Relaxed point defects in In3GaO6 (Ia-3)

Each is one defect in a periodic cell, named by the atoms that it adds and removes. Nearby atoms may have rearranged, and its site needn't be the most stable one. Unless it was free, the lattice is the bulk crystal's, which may come from another functional.

One interstitial Ge atom (Ga8GeIn24O48, charge +2), relaxed in r2SCAN:
81
Lattice="0 0 -9.9355 0 9.9355 0 9.9355 0 0" pbc="T T T"
Ga 9.914 5 -9.923
In 2.525 7.813 -9.918
O 3.752 1.307 -9.153
O 6.302 3.714 -9.08
O 1.316 6.334 -9.053
O 8.553 8.609 -9.089
Ge 1.13 1.132 -8.806
O 9.177 1.277 -8.695
O 5.815 6.302 -8.659
O 1.244 9.176 -8.666
O 6.335 0.889 -8.623
O 0.789 3.751 -8.633
O 3.711 4.156 -8.591
O 8.63 5.847 -8.606
O 4.094 8.63 -8.623
In 5 2.499 -7.815
In 9.898 7.418 -7.779
In 7.815 0.024 -7.415
In 2.126 5.001 -7.442
In 7.079 4.982 -7.444
In 2.994 9.904 -7.309
In 4.981 7.436 -7.081
In 9.902 2.635 -6.947
O 5.838 3.653 -6.253
O 3.689 5.838 -6.289
O 9.072 8.628 -6.269
O 6.254 9.079 -6.298
O 1.307 0.79 -6.191
O 4.157 1.352 -6.228
O 8.637 4.173 -6.245
O 0.861 6.304 -6.228
O 8.631 1.319 -5.845
O 1.351 3.713 -5.783
O 6.291 6.249 -5.829
O 3.695 8.638 -5.77
In 7.435 2.861 -4.96
Ga 4.969 4.97 -4.971
In 2.496 7.08 -4.961
In 7.449 7.805 -4.98
Ga 5.005 0.004 -4.948
In 2.499 2.127 -4.94
Ga 0.004 4.992 -4.935
Ga 0.019 9.915 -4.939
O 6.302 1.283 -4.126
O 3.652 3.689 -4.104
O 8.596 6.24 -4.114
O 1.335 8.631 -4.094
O 9.078 3.642 -3.686
O 4.109 6.293 -3.692
O 5.829 8.596 -3.701
O 8.663 9.07 -3.652
O 3.714 0.862 -3.637
O 0.889 1.317 -3.607
O 6.248 4.111 -3.649
O 1.282 5.814 -3.639
In 4.98 2.497 -2.861
In 9.931 7.395 -2.899
In 2.859 4.98 -2.506
In 7.805 4.961 -2.492
In 2.163 9.899 -2.523
In 7.043 9.931 -2.544
In 0.024 2.524 -2.126
In 4.961 7.449 -2.137
O 8.609 0.853 -1.388
O 5.849 1.336 -1.311
O 4.17 3.695 -1.304
O 1.317 4.095 -1.31
O 6.24 5.828 -1.346
O 9.068 6.288 -1.278
O 0.854 8.55 -1.335
O 3.672 9.071 -1.314
O 8.628 3.671 -0.868
O 3.643 6.253 -0.863
O 6.288 8.663 -0.872
O 1.278 1.245 -0.765
Ga 9.562 9.558 -0.383
Ga 5.001 0.019 -0.027
In 7.418 2.162 -0.041
In 2.632 2.991 -0.04
Ga 4.991 5.005 -0.002
In 7.396 7.043 -0.009

One interstitial Ge atom (Ga8GeIn24O48, charge +4), relaxed in r2SCAN:
81
Lattice="0 0 -9.9355 0 9.9355 0 9.9355 0 0" pbc="T T T"
Ga 4.913 0 -9.898
In 2.542 2.871 -9.9
Ga 0.015 5.021 -9.883
Ga 0.129 9.895 -9.83
O 3.637 1.282 -9.06
O 6.306 3.698 -9.092
O 1.342 6.255 -9.08
O 8.634 8.686 -9.143
O 9.064 1.314 -8.7
O 5.831 6.307 -8.686
O 4.112 8.608 -8.662
O 6.262 0.881 -8.635
O 0.874 3.644 -8.644
O 3.715 4.118 -8.612
O 8.667 5.858 -8.608
O 1.319 9.056 -8.572
In 4.98 2.488 -7.851
In 0.009 7.435 -7.874
In 2.91 0.004 -7.479
In 2.156 4.976 -7.478
In 7.078 5.02 -7.515
In 7.774 9.905 -7.519
In 9.934 2.514 -7.104
In 4.973 7.44 -7.126
O 1.344 0.877 -6.324
O 5.728 3.744 -6.327
O 8.657 4.157 -6.288
O 3.693 5.84 -6.312
O 0.89 6.339 -6.284
O 9.073 8.598 -6.315
O 6.256 9.1 -6.272
O 4.177 1.319 -6.232
O 3.611 8.634 -5.858
O 1.3 3.693 -5.817
O 6.306 6.274 -5.845
O 8.685 1.313 -5.668
Ga 0.301 9.652 -5.269
In 7.266 3.077 -5.133
Ga 0.05 5.078 -5.091
In 2.547 2.173 -5.011
Ga 4.928 5.038 -4.983
In 2.512 7.045 -4.978
In 7.437 7.815 -4.971
Ga 4.873 9.829 -5.019
O 3.665 3.688 -4.104
O 8.633 6.219 -4.099
O 1.351 8.605 -4.106
O 6.741 1.381 -3.927
O 3.727 0.885 -3.666
Ge 8.701 1.245 -3.744
O 0.697 1.263 -3.673
O 6.206 4.187 -3.674
O 1.263 5.774 -3.666
O 4.09 6.312 -3.701
O 5.793 8.629 -3.693
O 8.634 9.252 -3.723
O 8.879 3.196 -3.602
In 5.018 2.518 -2.825
In 0.043 7.401 -2.809
In 2.133 0.014 -2.468
In 7.791 4.929 -2.464
In 2.881 4.969 -2.496
In 6.871 9.788 -2.307
In 4.93 7.405 -2.112
In 0.161 2.679 -1.909
O 8.557 1.075 -1.802
O 4.121 3.64 -1.286
O 6.252 5.826 -1.342
O 9.069 6.284 -1.297
O 0.848 8.647 -1.287
O 3.675 9.074 -1.338
O 5.763 1.309 -1.241
O 1.355 4.216 -1.245
O 3.644 6.232 -0.864
O 1.313 1.289 -0.824
O 8.64 3.742 -0.796
O 6.212 8.594 -0.765
In 7.429 2.16 -0.054
Ga 4.975 4.973 -0.01
In 7.462 7.068 -0.014
In 2.511 7.791 -0.005

One interstitial Ge atom (Ga8GeIn24O48, charge +3, atomic moments summing to 0.8 μB), loosely relaxed in r2SCAN:
81
Lattice="0 0 -9.9355 0 9.9355 0 9.9355 0 0" pbc="T T T"
In 2.526 7.8 -9.92
O 3.608 1.306 -9.078
O 6.296 3.708 -9.072
O 8.566 8.6 -9.082
O 1.315 6.297 -9.049
Ge 1.104 1.107 -8.832
O 9.202 1.283 -8.661
O 5.833 6.303 -8.656
O 1.278 9.203 -8.659
O 6.298 0.893 -8.626
O 0.864 3.604 -8.634
O 3.723 4.164 -8.595
O 8.654 5.808 -8.616
O 4.107 8.625 -8.628
In 4.982 2.513 -7.796
In 9.889 7.394 -7.769
In 7.8 0.021 -7.416
In 2.145 4.982 -7.429
In 7.077 4.979 -7.441
In 3.024 9.874 -7.291
In 4.994 7.426 -7.075
In 9.872 2.652 -6.917
O 1.306 0.864 -6.337
O 3.698 5.838 -6.287
O 9.078 8.636 -6.272
O 6.254 9.08 -6.294
O 4.164 1.347 -6.216
O 5.838 3.655 -6.243
O 8.629 4.186 -6.233
O 0.869 6.296 -6.234
O 8.625 1.312 -5.831
O 1.345 3.725 -5.776
O 6.301 6.249 -5.825
O 3.706 8.631 -5.756
In 2.513 2.146 -4.96
Ga 4.979 4.98 -4.962
In 2.499 7.078 -4.963
In 7.446 7.808 -4.968
Ga 5.012 0.004 -4.937
In 7.425 2.866 -4.947
Ga 0.004 5.003 -4.929
Ga 9.923 9.923 -4.947
O 6.302 1.285 -4.108
O 3.655 3.699 -4.103
O 8.599 6.246 -4.116
O 1.323 8.654 -4.134
O 9.078 3.646 -3.686
O 4.114 6.303 -3.692
O 5.826 8.599 -3.695
O 3.707 0.87 -3.645
O 0.894 1.316 -3.644
O 6.248 4.116 -3.639
O 1.284 5.833 -3.639
O 8.656 9.076 -3.639
In 4.978 2.5 -2.863
In 9.929 7.406 -2.913
In 2.865 4.994 -2.516
In 7.808 4.973 -2.495
In 2.173 9.889 -2.549
In 7.028 9.93 -2.534
In 0.021 2.524 -2.141
In 4.973 7.446 -2.134
O 8.601 0.86 -1.376
O 5.81 1.326 -1.287
O 4.185 3.707 -1.311
O 1.312 4.108 -1.316
O 6.246 5.825 -1.342
O 9.075 6.301 -1.285
O 0.862 8.563 -1.343
O 3.669 9.078 -1.306
O 8.637 3.668 -0.863
O 3.647 6.255 -0.861
O 6.301 8.656 -0.865
O 1.281 1.277 -0.737
Ga 9.527 9.523 -0.419
In 7.394 2.172 -0.051
In 2.651 3.021 -0.068
Ga 5.003 5.012 -0.001
Ga 9.922 4.992 -0.016
In 7.406 7.028 -0.011
Ga 4.993 9.925 -0.019
